Relaxed crystal structures

Ti12Co14Al33 (P4/mmm), relaxed in r2SCAN:
{"group": "P4/mmm", "cell": {"a": 8.297, "c": 11.728}, "sites": [["Ti", "2g", 0, 0, 0.1732], ["Ti", "4j", 0.1905, 0.1905, 0], ["Ti", "2h", 0.5, 0.5, 0.2807], ["Ti", "4k", 0.2817, 0.2817, 0.5], ["Co", "1b", 0, 0, 0.5], ["Co", "1c", 0.5, 0.5, 0], ["Co", "2f", 0, 0.5, 0], ["Co", "2e", 0, 0.5, 0.5], ["Co", "8r", 0.2503, 0.2503, 0.2489], ["Al", "8s", 0.323, 0, 0.1595], ["Al", "8t", 0.1853, 0.5, 0.3417], ["Al", "8s", 0.2355, 0, 0.3753], ["Al", "8t", 0.2591, 0.5, 0.1161], ["Al", "1d", 0.5, 0.5, 0.5]]}

Ba6ZnAl9 (P3m1), relaxed in r2SCAN:
{"group": "P3m1", "cell": {"a": 6.165, "c": 14.256}, "sites": [["Ba", "1a", 0, 0, 0], ["Ba", "1a", 0, 0, 0.5088], ["Ba", "1b", "1/3", "2/3", 0.13], ["Ba", "1b", "1/3", "2/3", 0.3749], ["Ba", "1c", "2/3", "1/3", 0.6243], ["Ba", "1c", "2/3", "1/3", 0.8888], ["Zn", "1c", "2/3", "1/3", 0.1356], ["Al", "1c", "2/3", "1/3", 0.3745], ["Al", "1b", "1/3", "2/3", 0.6212], ["Al", "1b", "1/3", "2/3", 0.8878], ["Al", "3d", 0.855, 0.145, 0.2505], ["Al", "3d", 0.1509, 0.8491, 0.7549]]}

Ti12Co14Al33 (R-3m), relaxed in r2SCAN:
{"group": "R-3m", "cell": {"a": 8.293, "c": 40.618}, "sites": [["Ti", "18h", 0.875, 0.125, 0.031], ["Ti", "18h", 0.8564, 0.1436, 0.5361], ["Co", "6c", 0, 0, 0.2486], ["Co", "18h", 0.166, 0.834, 0.083], ["Co", "9e", 0.5, 0, 0], ["Co", "9d", 0.5, 0, 0.5], ["Al", "6c", 0, 0, 0.0805], ["Al", "18h", 0.2158, 0.7842, 0.0267], ["Al", "6c", 0, 0, 0.579], ["Al", "18h", 0.2087, 0.7913, 0.5264], ["Al", "6c", 0, 0, 0.309], ["Al", "6c", 0, 0, 0.1893], ["Al", "18h", 0.1578, 0.8422, 0.2707], ["Al", "18h", 0.8393, 0.1607, 0.231], ["Al", "3b", 0, 0, 0.5]]}

Ti12Co13ZnAl33 (P4/mmm), relaxed in r2SCAN:
{"group": "P4/mmm", "cell": {"a": 8.326, "c": 11.751}, "sites": [["Ti", "2g", 0, 0, 0.1655], ["Ti", "4j", 0.1915, 0.1915, 0], ["Ti", "2h", 0.5, 0.5, 0.2821], ["Ti", "4k", 0.2844, 0.2844, 0.5], ["Zn", "1b", 0, 0, 0.5], ["Co", "1c", 0.5, 0.5, 0], ["Co", "2f", 0, 0.5, 0], ["Co", "2e", 0, 0.5, 0.5], ["Co", "8r", 0.248, 0.248, 0.2491], ["Al", "8s", 0.3227, 0, 0.1569], ["Al", "8t", 0.1893, 0.5, 0.3418], ["Al", "8s", 0.2461, 0, 0.3711], ["Al", "8t", 0.259, 0.5, 0.1166], ["Al", "1d", 0.5, 0.5, 0.5]]}

Ti12Co14Al33 (R3m), relaxed in r2SCAN:
{"group": "R3m", "cell": {"a": 8.318, "c": 40.734}, "sites": [["Ti", "9b", 0.86, 0.14, 0.0357], ["Ti", "9b", 0.1397, 0.8603, 0.9632], ["Ti", "9b", 0.86, 0.14, 0.5336], ["Ti", "9b", 0.1434, 0.8566, 0.463], ["Co", "3a", 0, 0, 0.7488], ["Co", "3a", 0, 0, 0.0749], ["Co", "9b", 0.1659, 0.8341, 0.0814], ["Co", "9b", 0.8332, 0.1668, 0.9155], ["Co", "9b", 0.4981, 0.5019, -0.0022], ["Co", "9b", 0.5019, 0.4981, 0.4994], ["Al", "3a", 0, 0, -0.0007], ["Al", "3a", 0, 0, 0.4976], ["Al", "3a", 0, 0, 0.9191], ["Al", "3a", 0, 0, 0.5773], ["Al", "3a", 0, 0, 0.4204], ["Al", "9b", 0.2093, 0.7907, 0.0245], ["Al", "9b", 0.7906, 0.2094, 0.9731], ["Al", "9b", 0.2105, 0.7895, 0.5249], ["Al", "9b", 0.7902, 0.2098, 0.4721], ["Al", "3a", 0, 0, 0.3083], ["Al", "3a", 0, 0, 0.1886], ["Al", "3a", 0, 0, 0.8089], ["Al", "3a", 0, 0, 0.6886], ["Al", "9b", 0.1607, 0.8393, 0.2686], ["Al", "9b", 0.8405, 0.1595, 0.2287], ["Al", "9b", 0.1626, 0.8374, 0.7688], ["Al", "9b", 0.8391, 0.1609, 0.7284]]}
